Relaxed structures from a DFT study of C2H2 adsorbed on bare cubic TaN(100), distorted

They can include metastable forms and reference structures, such as a clean host or a free molecule. Learned potentials proposed many of the starting structures, and made any amorphous part.

A slab (2 C, 2 H, 48 N and 48 Ta atoms), relaxed in r2SCAN+rVV10 with the first 32 atoms held:
100
Lattice="12.4087 0 0 0 12.4087 0 0 0 26" pbc="T T F"
N 0 0 5
N 3.102 0 5
N 6.204 0 5
N 9.306 0 5
Ta 1.551 1.551 5
Ta 4.653 1.551 5
Ta 7.755 1.551 5
Ta 10.858 1.551 5
N 0 3.102 5
N 3.102 3.102 5
N 6.204 3.102 5
N 9.306 3.102 5
Ta 1.551 4.653 5
Ta 4.653 4.653 5
Ta 7.755 4.653 5
Ta 10.858 4.653 5
N 0 6.204 5
N 3.102 6.204 5
N 6.204 6.204 5
N 9.306 6.204 5
Ta 1.551 7.755 5
Ta 4.653 7.755 5
Ta 7.755 7.755 5
Ta 10.858 7.755 5
N 0 9.306 5
N 3.102 9.306 5
N 6.204 9.306 5
N 9.306 9.306 5
Ta 1.551 10.858 5
Ta 4.653 10.858 5
Ta 7.755 10.858 5
Ta 10.858 10.858 5
Ta 2.825 0 7.132
N 4.484 1.363 7.088
N 10.705 1.386 7.093
N 1.568 1.771 7.116
N 7.829 1.771 7.123
N 7.696 4.432 7.132
N 4.781 4.824 7.08
N 11.012 4.849 7.095
Ta 0.294 6.208 7.122
N 4.793 7.593 7.084
N 11.01 7.556 7.091
N 7.692 7.971 7.135
N 1.56 10.641 7.109
N 7.829 10.628 7.125
N 4.481 11.043 7.083
N 10.709 11.022 7.091
Ta 6.207 12.403 7.133
Ta 0.002 0.002 7.158
Ta 6.058 3.021 7.164
Ta 12.248 3.066 7.176
Ta 3.264 3.168 7.183
Ta 9.469 3.173 7.179
N 1.54 4.46 7.164
Ta 6.434 6.201 7.172
Ta 9.289 6.202 7.153
N 1.532 7.95 7.18
Ta 3.258 9.239 7.167
Ta 9.468 9.233 7.179
Ta 12.242 9.343 7.179
Ta 6.057 9.393 7.172
Ta 9.041 12.401 7.151
Ta 3.085 6.217 7.326
Ta 1.417 1.434 9.203
Ta 4.772 1.431 9.191
Ta 7.629 1.449 9.213
Ta 10.964 1.462 9.205
Ta 10.732 4.738 9.202
Ta 7.877 4.76 9.225
Ta 7.874 7.651 9.227
Ta 10.733 7.677 9.198
Ta 1.415 10.978 9.199
Ta 4.773 10.97 9.189
Ta 7.635 10.957 9.215
Ta 10.961 10.953 9.206
N 3.084 2.876 9.286
Ta 4.664 4.597 9.261
Ta 1.644 4.718 9.34
N 12.386 6.214 9.345
Ta 4.599 7.783 9.287
N 3.073 9.526 9.272
N 3.059 -0.001 9.381
N 9.282 0.004 9.407
N 9.292 3.044 9.406
N 6.264 3.133 9.439
N 0.014 3.173 9.419
N 6.213 6.211 9.434
Ta 1.669 7.7 9.388
N 0.009 9.243 9.414
N 6.248 9.263 9.414
N 9.283 9.37 9.412
N 12.362 0.001 9.931
N 9.336 6.205 9.927
N 6.205 12.403 9.948
N 3.164 7.444 10.711
C 3.239 4.967 10.823
C 2.61 6.226 11.097
H 2.974 4.144 11.501
H 1.927 6.284 11.954

A slab (2 C, 2 H, 48 N and 48 Ta atoms), relaxed in r2SCAN+rVV10 with the first 32 atoms held:
100
Lattice="12.4087 0 0 0 12.4087 0 0 0 26" pbc="T T F"
N 0 0 5
N 3.102 0 5
N 6.204 0 5
N 9.306 0 5
Ta 1.551 1.551 5
Ta 4.653 1.551 5
Ta 7.755 1.551 5
Ta 10.858 1.551 5
N 0 3.102 5
N 3.102 3.102 5
N 6.204 3.102 5
N 9.306 3.102 5
Ta 1.551 4.653 5
Ta 4.653 4.653 5
Ta 7.755 4.653 5
Ta 10.858 4.653 5
N 0 6.204 5
N 3.102 6.204 5
N 6.204 6.204 5
N 9.306 6.204 5
Ta 1.551 7.755 5
Ta 4.653 7.755 5
Ta 7.755 7.755 5
Ta 10.858 7.755 5
N 0 9.306 5
N 3.102 9.306 5
N 6.204 9.306 5
N 9.306 9.306 5
Ta 1.551 10.858 5
Ta 4.653 10.858 5
Ta 7.755 10.858 5
Ta 10.858 10.858 5
Ta 9.11 0.024 7.141
N 4.627 1.329 7.094
N 10.785 1.476 7.139
N 1.63 1.709 7.11
N 7.78 1.775 7.09
Ta 9.388 3.252 7.141
N 1.607 4.491 7.113
N 7.619 4.512 7.119
N 10.994 4.8 7.132
N 4.65 4.851 7.129
Ta 9.232 6.056 7.126
N 4.666 7.597 7.123
N 10.841 7.552 7.13
N 7.843 7.822 7.106
N 1.613 7.965 7.085
Ta 3.338 9.303 7.096
Ta 9.499 9.31 7.095
N 1.581 10.703 7.088
N 10.83 11.071 7.138
Ta 0.117 0.046 7.193
Ta 3.292 3.099 7.159
Ta 6.036 3.087 7.234
Ta 0.183 6.214 7.189
Ta 2.922 6.215 7.152
Ta 12.33 9.316 7.19
N 7.808 10.694 7.167
N 4.681 11.014 7.177
Ta 2.928 12.397 7.159
Ta 6.353 12.395 7.208
Ta 12.366 3.091 7.25
Ta 6.301 6.254 7.335
Ta 6.149 9.29 7.374
Ta 7.703 1.502 9.177
Ta 1.433 1.64 9.235
Ta 4.681 1.673 9.194
Ta 10.985 1.681 9.24
Ta 10.979 4.539 9.239
Ta 1.447 4.555 9.24
Ta 4.761 4.684 9.242
Ta 7.664 4.729 9.243
Ta 1.428 7.83 9.191
Ta 11.039 7.851 9.22
N 2.987 9.336 9.241
Ta 11.017 10.745 9.225
Ta 1.411 10.8 9.196
N 3.089 6.234 9.333
N 9.354 6.198 9.343
Ta 7.798 7.709 9.325
N 9.449 9.299 9.282
N 3.098 12.4 9.315
N 9.253 12.389 9.329
N 9.29 3.094 9.404
Ta 4.663 7.815 9.364
Ta 7.668 10.738 9.37
Ta 4.768 10.774 9.425
N 12.365 0.04 9.55
N 6.153 0.068 9.513
N 3.123 3.132 9.469
N 6.246 3.103 9.643
N 12.403 6.174 9.551
N 6.17 6.275 9.698
N 0.043 9.309 9.916
N 0.014 3.102 9.963
N 4.993 9.275 10.768
C 7.447 9.144 10.912
C 6.211 9.776 11.207
H 8.283 9.407 11.574
H 6.152 10.477 12.048

A slab (2 C, 2 H, 48 N and 48 Ta atoms), relaxed in r2SCAN+rVV10 with the first 32 atoms held:
100
Lattice="12.4087 0 0 0 12.4087 0 0 0 26" pbc="T T F"
N 0 0 5
N 3.102 0 5
N 6.204 0 5
N 9.306 0 5
Ta 1.551 1.551 5
Ta 4.653 1.551 5
Ta 7.755 1.551 5
Ta 10.858 1.551 5
N 0 3.102 5
N 3.102 3.102 5
N 6.204 3.102 5
N 9.306 3.102 5
Ta 1.551 4.653 5
Ta 4.653 4.653 5
Ta 7.755 4.653 5
Ta 10.858 4.653 5
N 0 6.204 5
N 3.102 6.204 5
N 6.204 6.204 5
N 9.306 6.204 5
Ta 1.551 7.755 5
Ta 4.653 7.755 5
Ta 7.755 7.755 5
Ta 10.858 7.755 5
N 0 9.306 5
N 3.102 9.306 5
N 6.204 9.306 5
N 9.306 9.306 5
Ta 1.551 10.858 5
Ta 4.653 10.858 5
Ta 7.755 10.858 5
Ta 10.858 10.858 5
N 4.607 1.358 7.106
N 10.847 1.379 7.146
N 1.615 1.745 7.108
N 7.779 1.716 7.148
Ta 9.461 3.103 7.115
N 1.614 4.458 7.108
N 7.777 4.487 7.147
N 4.607 4.846 7.106
N 10.849 4.825 7.146
Ta 2.895 6.217 7.145
Ta 9.176 6.225 7.135
N 4.608 7.579 7.109
N 10.865 7.591 7.081
N 7.748 7.925 7.116
N 1.537 7.959 7.101
Ta 3.287 9.307 7.149
Ta 9.469 9.306 7.13
N 1.536 10.654 7.101
N 7.747 10.687 7.117
N 4.608 11.034 7.109
N 10.865 11.022 7.081
Ta 2.895 12.395 7.145
Ta 9.176 12.387 7.135
Ta 6.292 0 7.226
Ta 3.334 3.102 7.162
Ta 6.072 3.101 7.186
Ta 12.325 3.102 7.223
Ta 0.137 6.209 7.217
Ta 6.292 6.204 7.225
Ta 6.05 9.306 7.192
Ta 0.136 12.404 7.217
Ta 12.205 9.306 7.305
Ta 7.632 1.443 9.243
Ta 4.767 1.465 9.223
Ta 1.442 1.608 9.215
Ta 10.978 1.661 9.244
Ta 10.977 4.541 9.245
Ta 1.442 4.595 9.215
Ta 4.767 4.739 9.223
Ta 7.631 4.761 9.243
Ta 1.487 7.698 9.196
Ta 4.775 7.679 9.22
Ta 7.642 7.652 9.224
N 9.195 9.306 9.245
Ta 1.487 10.915 9.196
Ta 4.775 10.934 9.22
Ta 7.642 10.961 9.224
N 3.154 9.307 9.33
N 3.075 0.019 9.414
N 9.294 0.007 9.377
N 3.134 3.102 9.353
N 9.312 3.101 9.351
N 3.075 6.184 9.414
N 9.293 6.196 9.377
N 6.231 3.102 9.541
Ta 10.923 7.876 9.493
N 0.169 9.306 9.523
N 6.213 9.306 9.534
Ta 10.923 10.736 9.493
N 12.359 0.003 9.57
N 12.358 6.201 9.568
N 6.189 0 9.909
N 0.043 3.102 9.872
N 6.189 6.203 9.909
C 10.8 8.624 11.531
C 10.8 9.987 11.531
H 10.674 8.059 12.463
H 10.673 10.553 12.462

A slab (48 N and 48 Ta atoms), relaxed in r2SCAN+rVV10 with the first 32 atoms held:
96
Lattice="12.4087 0 0 0 12.4087 0 0 0 22" pbc="T T F"
N 0 0 5
N 3.102 0 5
N 6.204 0 5
N 9.306 0 5
Ta 1.551 1.551 5
Ta 4.653 1.551 5
Ta 7.755 1.551 5
Ta 10.858 1.551 5
N 0 3.102 5
N 3.102 3.102 5
N 6.204 3.102 5
N 9.306 3.102 5
Ta 1.551 4.653 5
Ta 4.653 4.653 5
Ta 7.755 4.653 5
Ta 10.858 4.653 5
N 0 6.204 5
N 3.102 6.204 5
N 6.204 6.204 5
N 9.306 6.204 5
Ta 1.551 7.755 5
Ta 4.653 7.755 5
Ta 7.755 7.755 5
Ta 10.858 7.755 5
N 0 9.306 5
N 3.102 9.306 5
N 6.204 9.306 5
N 9.306 9.306 5
Ta 1.551 10.858 5
Ta 4.653 10.858 5
Ta 7.755 10.858 5
Ta 10.858 10.858 5
N 4.706 4.863 7.049
Ta 9.114 0.033 7.123
N 4.587 1.385 7.111
N 10.855 1.361 7.146
N 1.603 1.732 7.112
Ta 3.31 3.141 7.149
Ta 9.486 3.066 7.122
N 1.666 4.506 7.07
N 7.826 4.488 7.122
N 10.787 4.825 7.116
Ta 9.162 6.264 7.145
N 10.941 7.527 7.089
N 1.477 7.896 7.135
N 7.692 8 7.101
Ta 3.236 9.24 7.12
N 1.536 10.643 7.079
N 7.848 10.69 7.132
N 4.528 11.034 7.095
N 10.777 11.036 7.104
Ta 6.259 0.01 7.192
N 7.755 1.746 7.165
Ta 6.095 3.113 7.208
Ta 12.344 3.089 7.179
Ta 0.172 6.143 7.176
Ta 6.381 6.242 7.238
N 4.778 7.65 7.152
Ta 9.463 9.252 7.174
Ta 12.24 9.291 7.213
Ta 6.061 9.401 7.174
Ta 0.095 12.4 7.204
Ta 2.875 12.405 7.151
Ta 3.048 6.29 7.284
Ta 1.434 4.485 9.145
Ta 4.715 4.529 9.121
Ta 4.779 1.452 9.243
Ta 11.003 4.544 9.225
Ta 7.683 4.72 9.211
Ta 7.71 7.676 9.199
Ta 10.824 7.833 9.184
N 3.114 9.498 9.233
Ta 10.936 10.851 9.183
Ta 1.475 10.957 9.172
Ta 4.786 10.95 9.194
Ta 7.64 10.965 9.229
Ta 7.621 1.428 9.261
Ta 1.421 1.602 9.251
Ta 10.986 1.641 9.257
N 9.336 3.1 9.344
N 3.064 0.038 9.392
N 9.302 0.014 9.37
N 3.12 3.062 9.399
N 9.337 6.164 9.42
Ta 1.633 7.622 9.412
Ta 4.499 7.614 9.445
N 6.174 9.262 9.421
N 9.275 9.353 9.416
N 0.016 6.202 9.478
N 0.061 9.263 9.498
N 6.295 3.069 9.628
N 6.127 6.199 9.582
N 12.355 0.007 9.671
N 12.376 3.076 10
N 6.199 12.392 9.963
N 3.055 7.208 10.636

A slab (2 C, 2 H, 48 N and 48 Ta atoms), relaxed in rev-vdW-DF2 with the first 32 atoms held:
100
Lattice="12.4534 0 0 0 12.4534 0 0 0 26.0936" pbc="T T F"
N 0 0 5.018
N 3.113 0 5.018
N 6.226 0 5.018
N 9.339 0 5.018
Ta 1.557 1.557 5.018
Ta 4.67 1.557 5.018
Ta 7.783 1.557 5.018
Ta 10.897 1.557 5.018
N 0 3.113 5.018
N 3.113 3.113 5.018
N 6.226 3.113 5.018
N 9.339 3.113 5.018
Ta 1.557 4.67 5.018
Ta 4.67 4.67 5.018
Ta 7.783 4.67 5.018
Ta 10.897 4.67 5.018
N 0 6.226 5.018
N 3.113 6.226 5.018
N 6.226 6.226 5.018
N 9.339 6.226 5.018
Ta 1.557 7.783 5.018
Ta 4.67 7.783 5.018
Ta 7.783 7.783 5.018
Ta 10.897 7.783 5.018
N 0 9.339 5.018
N 3.113 9.339 5.018
N 6.226 9.339 5.018
N 9.339 9.339 5.018
Ta 1.557 10.897 5.018
Ta 4.67 10.897 5.018
Ta 7.783 10.897 5.018
Ta 10.897 10.897 5.018
N 4.606 1.394 7.134
N 10.843 1.387 7.138
N 1.556 1.74 7.145
N 7.81 1.733 7.149
N 4.724 4.838 7.132
N 10.942 4.856 7.126
N 4.735 7.625 7.143
N 10.947 7.594 7.125
N 1.555 10.714 7.138
N 7.812 10.713 7.148
N 4.604 11.059 7.13
N 10.841 11.061 7.135
Ta 0.077 -0.001 7.23
Ta 2.921 0.002 7.184
Ta 6.092 3.091 7.186
Ta 9.491 3.128 7.193
Ta 12.309 3.11 7.201
Ta 3.269 3.151 7.181
N 1.554 4.5 7.189
N 7.779 4.494 7.152
Ta 0.223 6.226 7.179
Ta 9.229 6.226 7.234
N 1.546 7.952 7.205
N 7.771 7.956 7.152
Ta 3.269 9.305 7.164
Ta 9.49 9.319 7.197
Ta 12.309 9.343 7.201
Ta 6.092 9.368 7.188
Ta 9.164 12.448 7.219
Ta 6.302 12.45 7.206
Ta 6.367 6.224 7.293
Ta 3.039 6.237 7.371
Ta 4.792 1.444 9.247
Ta 10.83 4.659 9.228
Ta 10.822 7.803 9.225
Ta 1.458 10.993 9.25
Ta 4.793 11.002 9.242
Ta 1.46 1.459 9.255
Ta 7.712 1.465 9.273
Ta 10.966 1.497 9.252
N 3.114 2.916 9.314
Ta 4.683 4.623 9.329
Ta 7.765 4.751 9.281
Ta 7.757 7.708 9.279
N 3.11 9.524 9.301
Ta 7.719 10.989 9.274
Ta 10.962 10.966 9.252
Ta 1.628 4.731 9.387
N 12.399 6.238 9.416
Ta 1.655 7.724 9.436
Ta 4.616 7.791 9.359
N 9.338 0.005 9.537
N 6.262 3.109 9.503
N 9.331 3.084 9.459
N 0.008 3.162 9.487
N 0.004 9.295 9.477
N 6.241 9.327 9.475
N 9.323 9.377 9.465
N 3.093 12.451 9.466
N 6.174 6.231 9.621
N 9.35 6.228 9.649
N 12.41 -0.001 9.819
N 6.258 12.448 9.909
N 3.15 7.447 10.774
C 3.233 4.974 10.901
C 2.63 6.233 11.209
H 2.966 4.135 11.57
H 1.944 6.298 12.072

A slab (2 C, 2 H, 48 N and 48 Ta atoms), relaxed in vdW-DF2 with the first 32 atoms held:
100
Lattice="12.7711 0 0 0 12.7711 0 0 0 26.7592" pbc="T T F"
N 0 0 5.146
N 3.193 0 5.146
N 6.385 0 5.146
N 9.578 0 5.146
Ta 1.596 1.596 5.146
Ta 4.789 1.596 5.146
Ta 7.981 1.596 5.146
Ta 11.175 1.596 5.146
N 0 3.193 5.146
N 3.193 3.193 5.146
N 6.385 3.193 5.146
N 9.578 3.193 5.146
Ta 1.596 4.789 5.146
Ta 4.789 4.789 5.146
Ta 7.981 4.789 5.146
Ta 11.175 4.789 5.146
N 0 6.385 5.146
N 3.193 6.385 5.146
N 6.385 6.385 5.146
N 9.578 6.385 5.146
Ta 1.596 7.981 5.146
Ta 4.789 7.981 5.146
Ta 7.981 7.981 5.146
Ta 11.175 7.981 5.146
N 0 9.578 5.146
N 3.193 9.578 5.146
N 6.385 9.578 5.146
N 9.578 9.578 5.146
Ta 1.596 11.175 5.146
Ta 4.789 11.175 5.146
Ta 7.981 11.175 5.146
Ta 11.175 11.175 5.146
N 4.528 1.382 7.291
N 10.969 1.428 7.296
N 1.648 1.844 7.319
N 4.99 4.964 7.306
N 11.44 4.987 7.338
Ta 0.381 6.374 7.326
Ta 6.707 6.371 7.322
N 5.003 7.848 7.281
N 11.437 7.757 7.322
N 1.616 10.92 7.337
N 10.973 11.332 7.296
N 4.521 11.36 7.309
Ta 2.835 12.758 7.332
Ta 6.288 12.765 7.33
Ta 9.231 12.755 7.342
N 8.123 1.859 7.351
Ta 6.244 3.069 7.381
Ta 12.627 3.126 7.393
Ta 3.374 3.276 7.399
Ta 9.744 3.302 7.373
N 7.881 4.519 7.402
N 1.612 4.584 7.392
Ta 9.679 6.373 7.356
N 1.581 8.184 7.403
N 7.871 8.234 7.364
Ta 3.332 9.476 7.412
Ta 9.759 9.45 7.39
Ta 12.612 9.624 7.396
Ta 6.29 9.739 7.36
N 8.154 10.885 7.374
Ta 12.702 12.76 7.356
Ta 3.257 6.402 7.566
Ta 1.416 1.455 9.48
Ta 4.85 1.501 9.464
Ta 7.784 1.466 9.489
Ta 11.279 1.502 9.483
N 3.092 2.925 9.548
Ta 8.3 4.902 9.525
Ta 11.17 4.887 9.497
Ta 8.175 7.835 9.497
Ta 11.074 7.907 9.5
Ta 1.415 11.295 9.496
Ta 4.867 11.333 9.476
Ta 7.791 11.29 9.498
Ta 11.267 11.262 9.491
N 9.515 0.005 9.616
Ta 1.857 4.807 9.636
Ta 5.033 4.851 9.566
N 0.057 6.393 9.623
N 6.501 6.35 9.646
Ta 4.665 8.208 9.568
N 3.142 9.833 9.571
N 3.103 12.769 9.636
N 6.42 3.21 9.704
N 9.624 3.153 9.654
N 0.038 3.264 9.663
Ta 1.696 7.881 9.681
N 0.007 9.499 9.676
N 6.419 9.561 9.667
N 9.562 9.616 9.656
N 6.334 0.016 10.236
N 9.7 6.396 10.247
N 12.675 12.754 10.222
N 3.243 7.643 11.015
C 3.55 5.154 11.136
C 2.871 6.375 11.468
H 3.373 4.336 11.843
H 2.216 6.378 12.344

A slab (2 C, 2 H, 48 N and 48 Ta atoms), relaxed in RPBE with the first 32 atoms held:
100
Lattice="12.5552 0 0 0 12.5552 0 0 0 26.3068" pbc="T T F"
N 0 0 5.059
N 3.139 0 5.059
N 6.277 0 5.059
N 9.416 0 5.059
Ta 1.569 1.569 5.059
Ta 4.708 1.569 5.059
Ta 7.846 1.569 5.059
Ta 10.986 1.569 5.059
N 0 3.139 5.059
N 3.139 3.139 5.059
N 6.277 3.139 5.059
N 9.416 3.139 5.059
Ta 1.569 4.708 5.059
Ta 4.708 4.708 5.059
Ta 7.846 4.708 5.059
Ta 10.986 4.708 5.059
N 0 6.277 5.059
N 3.139 6.277 5.059
N 6.277 6.277 5.059
N 9.416 6.277 5.059
Ta 1.569 7.846 5.059
Ta 4.708 7.846 5.059
Ta 7.846 7.846 5.059
Ta 10.986 7.846 5.059
N 0 9.416 5.059
N 3.139 9.416 5.059
N 6.277 9.416 5.059
N 9.416 9.416 5.059
Ta 1.569 10.986 5.059
Ta 4.708 10.986 5.059
Ta 7.846 10.986 5.059
Ta 10.986 10.986 5.059
Ta 0.024 0.002 7.237
Ta 2.899 -0.001 7.229
N 4.576 1.393 7.175
N 10.867 1.409 7.18
N 1.581 1.776 7.198
N 7.904 1.772 7.207
Ta 6.137 3.082 7.244
N 1.553 4.521 7.243
N 7.8 4.502 7.216
N 4.808 4.875 7.17
N 11.099 4.897 7.183
Ta 0.258 6.278 7.235
Ta 9.37 6.276 7.239
N 4.817 7.688 7.172
N 11.101 7.655 7.179
N 7.792 8.049 7.218
Ta 3.287 9.362 7.248
N 1.573 10.781 7.192
N 7.903 10.776 7.208
N 10.87 11.144 7.178
N 4.575 11.162 7.172
Ta 6.304 12.552 7.223
Ta 12.4 3.118 7.261
Ta 3.292 3.196 7.265
Ta 9.569 3.188 7.26
Ta 6.465 6.275 7.275
N 1.546 8.032 7.254
Ta 9.567 9.364 7.261
Ta 12.394 9.437 7.263
Ta 6.137 9.48 7.25
Ta 9.191 12.548 7.258
Ta 3.1 6.289 7.403
Ta 4.822 1.446 9.3
Ta 1.438 1.451 9.311
Ta 7.723 1.467 9.326
Ta 11.081 1.479 9.316
Ta 7.957 4.815 9.336
Ta 10.862 4.794 9.311
Ta 7.949 7.742 9.337
Ta 10.859 7.771 9.306
Ta 1.435 11.107 9.308
Ta 4.824 11.104 9.299
Ta 7.731 11.087 9.329
Ta 11.076 11.086 9.317
N 3.121 2.913 9.399
Ta 4.723 4.657 9.375
Ta 1.655 4.766 9.443
Ta 4.645 7.876 9.399
N 3.113 9.633 9.389
N 3.095 -0.001 9.525
N 9.408 3.098 9.535
N 0.004 3.196 9.544
N 12.524 6.289 9.491
Ta 1.683 7.795 9.492
N 6.307 9.388 9.539
N 12.554 9.367 9.535
N 9.397 9.465 9.539
N 9.387 0.006 9.569
N 6.323 3.155 9.567
N 6.282 6.283 9.579
N 12.506 0 10.029
N 9.438 6.28 10.027
N 6.28 12.55 10.055
N 3.19 7.521 10.837
C 3.279 5.026 10.957
C 2.66 6.294 11.252
H 3.026 4.204 11.651
H 1.975 6.356 12.116

A slab (48 N and 48 Ta atoms), relaxed in rev-vdW-DF2 with the first 32 atoms held:
96
Lattice="12.4534 0 0 0 12.4534 0 0 0 26.0936" pbc="T T F"
N 0 0 5.018
N 3.113 0 5.018
N 6.226 0 5.018
N 9.339 0 5.018
Ta 1.557 1.557 5.018
Ta 4.67 1.557 5.018
Ta 7.783 1.557 5.018
Ta 10.897 1.557 5.018
N 0 3.113 5.018
N 3.113 3.113 5.018
N 6.226 3.113 5.018
N 9.339 3.113 5.018
Ta 1.557 4.67 5.018
Ta 4.67 4.67 5.018
Ta 7.783 4.67 5.018
Ta 10.897 4.67 5.018
N 0 6.226 5.018
N 3.113 6.226 5.018
N 6.226 6.226 5.018
N 9.339 6.226 5.018
Ta 1.557 7.783 5.018
Ta 4.67 7.783 5.018
Ta 7.783 7.783 5.018
Ta 10.897 7.783 5.018
N 0 9.339 5.018
N 3.113 9.339 5.018
N 6.226 9.339 5.018
N 9.339 9.339 5.018
Ta 1.557 10.897 5.018
Ta 4.67 10.897 5.018
Ta 7.783 10.897 5.018
Ta 10.897 10.897 5.018
N 1.58 1.729 7.145
N 1.637 4.54 7.109
N 10.846 4.833 7.144
N 4.692 4.858 7.1
N 10.925 7.586 7.134
N 7.76 7.998 7.14
N 1.552 10.709 7.126
N 7.853 10.75 7.148
N 4.601 11.074 7.142
N 10.846 11.079 7.144
Ta 2.922 0.009 7.177
Ta 6.311 0.008 7.241
Ta 9.188 0.041 7.174
N 4.637 1.385 7.159
N 10.919 1.391 7.17
N 7.766 1.734 7.183
Ta 3.287 3.126 7.173
Ta 6.115 3.115 7.233
Ta 9.489 3.076 7.164
Ta 12.371 3.111 7.212
N 7.824 4.495 7.153
Ta 0.153 6.206 7.231
Ta 9.187 6.251 7.175
N 4.763 7.668 7.169
N 1.507 7.947 7.16
Ta 3.256 9.309 7.157
Ta 9.498 9.319 7.19
Ta 12.309 9.332 7.239
Ta 6.093 9.399 7.206
Ta 0.11 12.451 7.24
Ta 3.035 6.303 7.262
Ta 6.382 6.258 7.251
Ta 1.431 4.513 9.196
Ta 4.746 4.552 9.173
Ta 7.73 7.718 9.25
Ta 10.905 7.857 9.243
Ta 10.967 10.881 9.243
Ta 1.477 10.974 9.232
Ta 4.794 10.963 9.243
Ta 4.767 1.52 9.283
Ta 7.691 1.484 9.296
Ta 1.449 1.586 9.287
Ta 10.995 1.63 9.297
Ta 11.008 4.587 9.267
Ta 7.711 4.716 9.259
N 3.135 9.521 9.301
Ta 7.711 10.995 9.263
N 3.085 0.036 9.432
N 9.347 0.017 9.445
N 3.13 3.094 9.441
N 9.352 3.113 9.415
N 9.353 6.203 9.444
Ta 1.62 7.671 9.433
N 9.321 9.363 9.444
N 0.01 6.218 9.537
Ta 4.513 7.662 9.457
N 6.203 9.302 9.474
N 6.155 6.223 9.588
N 0.066 9.305 9.555
N 12.409 0.011 9.676
N 6.301 3.085 9.689
N 6.22 0.006 9.838
N 12.42 3.079 9.951
N 3.064 7.179 10.633

A slab (48 N and 48 Ta atoms), relaxed in vdW-DF2 with the first 32 atoms held:
96
Lattice="12.7711 0 0 0 12.7711 0 0 0 26.7592" pbc="T T F"
N 0 0 5.146
N 3.193 0 5.146
N 6.385 0 5.146
N 9.578 0 5.146
Ta 1.596 1.596 5.146
Ta 4.789 1.596 5.146
Ta 7.981 1.596 5.146
Ta 11.175 1.596 5.146
N 0 3.193 5.146
N 3.193 3.193 5.146
N 6.385 3.193 5.146
N 9.578 3.193 5.146
Ta 1.596 4.789 5.146
Ta 4.789 4.789 5.146
Ta 7.981 4.789 5.146
Ta 11.175 4.789 5.146
N 0 6.385 5.146
N 3.193 6.385 5.146
N 6.385 6.385 5.146
N 9.578 6.385 5.146
Ta 1.596 7.981 5.146
Ta 4.789 7.981 5.146
Ta 7.981 7.981 5.146
Ta 11.175 7.981 5.146
N 0 9.578 5.146
N 3.193 9.578 5.146
N 6.385 9.578 5.146
N 9.578 9.578 5.146
Ta 1.596 11.175 5.146
Ta 4.789 11.175 5.146
Ta 7.981 11.175 5.146
Ta 11.175 11.175 5.146
N 11.387 5 7.148
N 11.243 7.763 7.124
N 1.472 7.971 7.224
N 4.544 1.383 7.348
N 11.061 1.488 7.322
N 1.645 1.838 7.322
N 1.637 4.834 7.295
N 4.903 4.968 7.251
Ta 6.73 6.384 7.303
Ta 3.258 9.383 7.339
N 1.48 10.935 7.288
N 4.536 11.272 7.328
N 11.146 11.367 7.324
Ta 9.325 12.734 7.335
Ta 0.074 0.056 7.38
N 8.088 1.771 7.407
Ta 6.223 3.066 7.384
Ta 3.328 3.263 7.377
Ta 9.729 3.334 7.376
N 7.825 4.495 7.383
Ta 9.681 6.342 7.399
N 7.918 8.223 7.387
Ta 9.775 9.511 7.423
Ta 6.257 9.697 7.359
N 8.057 10.96 7.412
Ta 2.876 12.744 7.384
Ta 6.345 12.725 7.399
Ta 12.685 3.256 7.451
N 5.024 7.889 7.465
Ta 12.54 9.482 7.481
Ta 3.269 6.546 7.711
Ta 0.043 6.42 7.843
Ta 4.772 4.421 9.412
Ta 4.793 1.368 9.516
Ta 1.439 1.712 9.535
Ta 8.367 4.916 9.536
Ta 8.482 7.834 9.549
N 2.928 9.797 9.534
Ta 10.93 11.212 9.488
Ta 1.398 11.344 9.454
Ta 4.738 11.271 9.471
Ta 7.691 1.364 9.556
Ta 11.349 1.882 9.586
Ta 1.471 4.634 9.559
Ta 7.672 11.261 9.558
N 9.42 12.743 9.646
N 3.018 0.033 9.729
N 3.156 3.116 9.729
N 6.402 3.063 9.744
N 9.679 3.229 9.719
N 6.674 6.309 9.685
N 6.226 9.591 9.657
N 12.589 0.08 9.783
Ta 5.213 7.705 9.762
Ta 11.488 7.995 9.842
N 9.55 9.646 9.77
N 12.642 9.79 9.779
Ta 11.299 4.848 9.872
N 0.321 6.587 10.132
Ta 2.275 7.856 10.054
N 9.79 6.349 10.325
N 6.245 12.693 10.321
N 12.75 3.208 10.417
N 3.809 7.496 11.111
